Relaxed surfaces of InGa3Sb4 (P-43m)

Miller indices refer to the conventional cell with roughly a = 6.3 Å. A slab's termination, or an adsorbate's site, needn't be the most stable one. Unless it was free, the lattice is the bulk crystal's, which may come from another functional.

A (320) slab (36 Ga, 12 In and 48 Sb atoms), relaxed in r2SCAN+rVV10:
96
Lattice="12.4317 0 0 0 22.4116 0 0 0 24.6838" pbc="T T F"
Sb 10.594 10.85 7.497
Sb 1.232 22.016 7.499
Sb 8.409 21.484 7.86
Sb 1.68 3.869 8.034
Sb 8.009 3.984 8.015
Sb 5.381 10 7.968
Sb 10.965 15.156 8.01
In 11.349 8.167 8.103
Sb 4.484 14.631 8.136
Ga 2.089 19.578 8.131
Ga 2.759 1.482 8.509
Ga 12.118 12.778 8.488
Ga 9.055 1.577 8.639
In 0.183 17.516 8.621
Ga 5.957 12.482 8.722
Ga 9.436 6.244 8.805
Sb 10.53 19.78 9.128
In 5.841 16.827 9.183
Sb 4.618 19.378 9.205
Sb 7.527 8.443 9.328
Sb 1.564 8.077 9.39
Ga 2.817 5.738 9.466
Ga 3.385 10.088 9.828
Ga 9.323 10.378 9.803
Ga 6.461 21.4 9.758
Ga 12.353 21.601 9.807
Sb 4.871 1.164 10.037
Sb 1.822 12.345 9.995
Sb 8.059 12.655 10.237
Ga 9.614 14.863 10.314
Sb 10.955 1.341 10.412
In 6.506 3.496 10.398
In 0.08 3.66 10.379
Ga 3.169 14.617 10.493
Sb 1.626 16.793 11.01
Sb 7.973 16.875 10.993
Sb 10.825 5.788 11.106
Sb 4.8 5.638 11.196
Ga 3.18 18.923 11.435
Ga 9.41 19.134 11.422
Ga 0.099 7.777 11.628
Ga 6.3 7.848 11.585
Sb 1.629 21.082 11.821
Sb 10.829 9.813 11.956
Ga 3.198 0.813 12.138
Sb 4.7 9.843 12.139
Sb 7.848 21.149 12.052
In 0.129 11.989 12.243
In 6.345 12.146 12.441
Ga 9.413 0.911 12.545
Sb 10.916 14.293 12.545
Sb 1.633 2.986 12.632
Sb 4.614 14.323 12.728
Sb 7.845 3.054 12.863
Ga 0.084 16.288 13.099
Ga 6.315 16.359 13.056
Ga 9.396 5.212 13.249
Ga 3.195 5.001 13.262
Sb 11.016 18.498 13.488
Sb 4.609 18.348 13.578
Sb 1.757 7.261 13.691
Sb 7.842 7.343 13.674
Ga 9.385 9.519 14.191
Sb 4.739 0.383 14.271
In 6.296 20.475 14.305
In 0.29 20.64 14.286
Ga 3.398 9.272 14.37
Sb 1.844 11.48 14.447
Sb 11.087 0.56 14.647
Sb 8.037 11.79 14.689
Ga 6.137 2.535 14.877
Ga 0.245 2.736 14.926
Ga 3.108 13.758 14.88
Ga 9.601 14.047 14.856
Ga 9.033 18.398 15.218
Sb 7.78 16.058 15.294
Sb 1.311 15.692 15.355
Sb 10.833 4.758 15.479
In 12.057 7.308 15.501
Sb 4.314 4.355 15.556
Ga 3.22 17.892 15.879
Ga 2.839 0.147 16.045
Ga 12.173 11.654 15.962
In 6.399 6.62 16.063
Ga 8.975 0.242 16.175
Ga 5.902 11.357 16.196
Sb 10.7 9.504 16.548
Ga 8.305 4.558 16.553
In 5.133 15.968 16.581
Sb 7.896 20.267 16.65
Sb 4.749 8.98 16.673
Sb 11.597 14.135 16.716
Sb 1.793 20.152 16.669
Sb 2.193 2.651 16.824
Sb 7.448 2.12 17.185
Sb 4.378 13.285 17.187

A (320) slab (18 Ga, 6 In and 24 Sb atoms), relaxed in r2SCAN+rVV10 with the first 20 atoms held:
48
Lattice="6.2159 0 0 0 22.4116 0 0 0 26.4078" pbc="T T F"
Sb 4.611 18.461 11.035
Ga 3.108 9.482 11.48
In 0 20.688 11.48
Sb 4.611 0.502 11.925
Sb 1.605 11.623 11.982
Ga 0 2.586 12.342
Ga 3.108 13.792 12.342
Sb 1.605 15.961 12.702
Sb 4.611 4.67 12.759
In 0 6.896 13.204
Ga 3.108 18.102 13.204
Sb 4.611 9.122 13.649
Sb 1.605 20.242 13.706
Ga 3.108 0 14.066
Ga 0 11.206 14.066
Sb 1.605 2.169 14.426
Sb 4.611 13.29 14.483
Ga 3.108 4.31 14.928
In 0 15.516 14.928
Sb 4.611 17.742 15.373
Sb 4.352 1.23 7.422
Sb 4.346 5.8 8.246
Ga 0.04 22.273 8.369
In 5.735 3.431 8.517
Sb 4.329 9.84 9.105
Sb 1.888 20.841 9.29
Ga 5.752 7.676 9.438
Ga 3.061 0.81 9.787
Sb 4.305 14.357 9.996
In 5.708 11.973 10.225
Sb 1.629 3.004 10.268
Ga 3.167 5.178 10.573
Sb 1.622 7.33 10.971
Ga 5.753 16.171 11.164
Ga 2.592 8.7 15.294
Sb 1.474 6.348 15.601
Ga 0.04 19.793 15.821
Ga 2.593 12.948 16.12
Sb 4.658 21.907 16.167
Sb 1.248 10.696 16.389
In 6.182 1.815 16.705
Ga 2.635 17.249 17.004
Sb 4.768 4.29 17.089
Sb 1.426 14.952 17.359
Ga 2.634 21.406 17.763
Ga 3.143 2.619 18.035
Sb 1.271 19.211 18.134
Sb 1.487 1.002 19.057

A (210) slab (12 Ga, 4 In and 16 Sb atoms), relaxed in r2SCAN+rVV10 with the first 13 atoms held:
32
Lattice="6.2159 0 0 0 13.8991 0 0 0 26.1313" pbc="T T F"
Sb 1.605 7.622 10.714
In 0 2.78 11.34
Ga 3.108 9.729 11.34
Sb 1.605 11.837 11.966
Sb 4.611 4.934 12.058
Ga 3.108 0 12.73
Ga 0 6.95 12.73
Sb 4.611 8.966 13.402
Sb 1.605 2.062 13.494
Ga 3.108 4.17 14.12
In 0 11.119 14.12
Sb 1.605 6.278 14.746
Sb 4.611 13.273 14.837
Sb 1.235 13.362 7.72
Ga 3 11.691 8.427
Sb 1.45 3.65 8.92
Ga 2.616 1.321 9.064
In 5.313 6.962 9.192
Sb 4.824 10.142 9.25
Ga 6.182 12.418 9.954
Ga 2.954 5.442 10.126
Sb 4.602 0.59 10.594
Ga 3.178 8.264 15.546
Ga 6.186 1.418 15.572
Sb 1.816 10.414 16.173
Sb 4.387 3.283 16.3
In 5.723 5.72 16.532
Ga 3.061 12.678 16.936
Ga 5.851 10.095 17.572
Sb 1.053 0.358 17.793
Sb 4.466 7.852 17.836
Sb 5.17 12.378 18.644

A (310) slab (18 Ga, 6 In and 24 Sb atoms), relaxed in r2SCAN+rVV10 with the first 24 atoms held:
48
Lattice="6.2159 0 0 0 19.6563 0 0 0 29.0822" pbc="T T F"
Ga 3.108 4.914 12.084
Sb 4.611 9.893 12.117
Ga 3.108 14.742 12.084
Sb 4.611 19.591 12.052
Sb 1.605 16.74 13.002
In 0 1.966 13.067
Sb 1.605 6.847 13.132
Ga 0 11.794 13.067
Ga 3.108 8.845 14.05
Sb 4.611 13.694 14.017
Ga 3.108 18.673 14.05
Sb 4.611 3.996 14.082
Ga 0 5.897 15.033
Sb 1.605 10.843 14.968
In 0 15.725 15.033
Sb 1.605 0.95 15.097
Ga 3.108 2.948 16.015
Sb 4.611 7.798 15.983
Ga 3.108 12.777 16.015
Sb 4.611 17.756 16.048
Sb 1.605 4.947 16.933
Ga 0 0 16.998
In 0 9.828 16.998
Sb 1.605 14.71 17.063
Sb 4.181 2.204 8.029
In 6.097 0.362 8.328
Sb 1.765 18.289 9.129
Ga 5.677 3.686 9.671
Sb 4.289 5.875 9.853
Sb 4.344 15.946 9.97
Ga 3.008 0.838 10.105
In 0.028 14.072 10.317
Sb 1.605 2.946 11.008
Ga 6.167 17.629 11.082
Sb 1.931 12.403 11.191
In 5.822 7.553 11.414
Ga 2.695 7.179 17.562
Sb 4.935 2.25 17.951
Sb 4.637 11.926 17.995
Ga 3.069 16.761 17.993
Ga 3.139 0.591 18.585
Ga 6.143 13.908 18.978
Sb 1.329 18.536 19.104
Sb 1.417 8.694 19.252
Ga 2.597 11.009 19.373
Sb 4.812 16.045 19.994
Ga 3.044 14.32 20.511
Sb 1.241 12.619 21.011

A (310) slab (27 Ga, 9 In and 36 Sb atoms), relaxed in r2SCAN+rVV10 with the first 24 atoms held:
72
Lattice="6.2159 0 0 0 19.6563 0 0 0 34.9791" pbc="T T F"
Ga 0 5.897 15.033
Sb 1.605 10.843 14.968
In 0 15.725 15.033
Sb 1.605 0.95 15.097
Ga 3.108 2.948 16.015
Sb 4.611 7.798 15.983
Ga 3.108 12.777 16.015
Sb 4.611 17.756 16.048
Sb 1.605 4.947 16.933
Ga 0 0 16.998
In 0 9.828 16.998
Sb 1.605 14.71 17.063
Sb 4.611 1.901 17.948
Ga 3.108 6.88 17.981
Sb 4.611 11.859 18.013
Ga 3.108 16.708 17.981
Sb 1.605 18.706 18.899
In 0 3.931 18.964
Sb 1.605 8.813 19.029
Ga 0 13.759 18.964
Ga 3.108 0.983 19.947
Ga 3.108 10.811 19.947
Sb 4.611 15.66 19.914
Sb 4.611 5.962 19.979
Sb 4.142 2.272 8.094
In 6.052 0.42 8.376
Sb 1.731 18.335 9.131
Ga 5.681 3.732 9.715
Sb 4.345 5.952 9.879
Sb 4.302 15.994 9.971
Ga 2.974 0.863 10.15
In 6.198 14.129 10.307
Sb 1.581 2.97 11.075
Sb 1.899 12.426 11.093
Ga 6.162 17.634 11.095
In 5.785 7.699 11.495
Sb 4.479 10.093 11.93
Ga 3.103 4.983 12.045
Ga 3.104 14.688 12.062
Sb 4.587 19.578 12.073
Ga 0.053 11.746 13.01
Sb 1.6 16.711 13
In 6.159 1.968 13.116
Sb 1.643 6.911 13.151
Ga 3.226 8.948 14
Sb 4.643 13.67 14.013
Sb 4.569 4.028 14.071
Ga 3.084 18.648 14.057
Sb 1.549 12.749 20.901
In 6.197 17.712 20.93
Sb 1.651 2.947 21
Ga 0.106 7.745 20.977
Sb 4.67 9.704 21.824
Ga 3.071 14.701 21.833
Sb 4.61 0.106 21.937
Ga 3.129 5.002 21.982
Ga 0.006 2.024 22.904
Sb 1.637 16.671 22.914
In 0.053 11.662 23.035
Sb 1.372 6.709 23.101
Ga 2.697 8.959 23.392
Sb 4.647 13.84 23.807
Sb 4.904 4.198 23.926
Ga 3.074 18.729 23.867
Ga 3.105 2.505 24.475
Ga 6.144 15.835 24.79
Sb 1.299 0.804 24.997
Sb 1.569 10.551 25.177
Ga 2.645 12.928 25.239
Sb 4.808 17.948 25.852
Ga 3.032 16.22 26.343
Sb 1.222 14.523 26.836
